Relaxed structures: P63/mmc Zr(0001) on P-3m1 Tm2O2S(0001)

4 cells of Zr(0001) on 3 of Tm2O2S(0001), with [2-1-10] along [1-100]; the film is strained by −0.8% and −0.8% in the plane and +0.6% along its normal. The learned potential PET-MAD placed the film on the substrate, for up to three pairs of terminations. DFT then relaxed up to 6 Å on each side of the interface, with the rest of the substrate held and the rest of the film rigid, and the same atoms of each slab alone.

The interface (O18S9Tm18Zr20), relaxed in r2SCAN+rVV10:
65
Lattice="0 6.418 0 -5.5582 -3.209 0 0 0 44.8" pbc="T T F"
O -1.853 -1.069 7.152
O -3.706 2.14 7.152
O -0.001 2.14 7.152
Tm -3.707 -2.139 7.773
Tm -1.854 1.07 7.773
Tm -0.002 4.279 7.773
S -3.707 0.001 9.672
S -0.001 0.001 9.672
S -1.854 3.21 9.672
Tm -1.855 -1.07 11.562
Tm -3.708 2.139 11.562
Tm -0.002 2.139 11.562
O -3.705 -2.139 12.181
O -1.853 1.07 12.181
O 0 4.279 12.181
O -1.853 -1.07 13.855
O -3.705 2.139 13.855
O 0 2.139 13.855
Tm -3.705 -2.139 14.42
Tm -1.853 1.07 14.42
Tm 0 4.279 14.42
S -3.705 0 16.255
S 0 0 16.255
S -1.853 3.209 16.255
Tm -1.853 -1.07 18.091
Tm -3.705 2.139 18.091
Tm 0 2.139 18.091
O -3.705 -2.139 18.655
O -1.853 1.07 18.655
O 0 4.279 18.655
O -5.557 -1.063 20.33
O -3.712 2.137 20.329
O -1.847 5.344 20.329
Tm -3.705 -2.139 20.891
Tm -1.853 1.07 20.889
Tm 0 4.278 20.897
S -3.67 -0.014 22.734
S -0.006 0.036 22.734
S -1.882 3.185 22.734
Tm -5.549 -1.041 24.523
Tm -3.742 2.128 24.523
Tm -1.825 5.33 24.525
O -0.004 4.271 24.946
O -3.696 4.279 25.374
O -1.857 1.077 25.496
Zr 0 4.277 27.151
Zr -2.884 -0.465 27.253
Zr -0.011 0.956 27.257
Zr -2.683 2.736 27.253
Zr -3.711 -2.133 29.791
Zr -0.968 -0.553 29.756
Zr -3.705 1.119 29.756
Zr -0.895 2.653 29.753
Zr -2.791 -0.54 32.37
Zr -0.012 1.065 32.37
Zr -2.791 2.669 32.37
Zr -0.012 4.274 32.37
Zr -3.72 1.056 34.987
Zr -0.941 2.661 34.987
Zr -3.72 4.265 34.987
Zr -0.941 5.87 34.987
Zr -2.807 -0.553 37.425
Zr -0.028 1.052 37.425
Zr -2.807 2.656 37.425
Zr -0.028 4.261 37.425

The strained slab of P63/mmc Zr(0001) alone (Zr20), relaxed in r2SCAN+rVV10:
20
Lattice="0 6.418 0 -5.5582 -3.209 0 0 0 24" pbc="T T F"
Zr -5.554 -2.115 6.938
Zr -2.775 -0.51 6.938
Zr -5.554 1.094 6.938
Zr -2.775 2.699 6.938
Zr -3.706 -2.125 9.355
Zr -0.927 -0.521 9.355
Zr -3.706 1.084 9.355
Zr -0.927 2.688 9.355
Zr -2.783 -0.523 11.997
Zr -0.004 1.081 11.997
Zr -2.783 2.686 11.997
Zr -0.004 4.29 11.997
Zr -3.712 -2.136 14.614
Zr -0.933 -0.532 14.614
Zr -3.712 1.073 14.614
Zr -0.933 2.677 14.614
Zr -2.8 -0.537 17.052
Zr -0.021 1.068 17.052
Zr -2.8 2.672 17.052
Zr -0.021 4.277 17.052
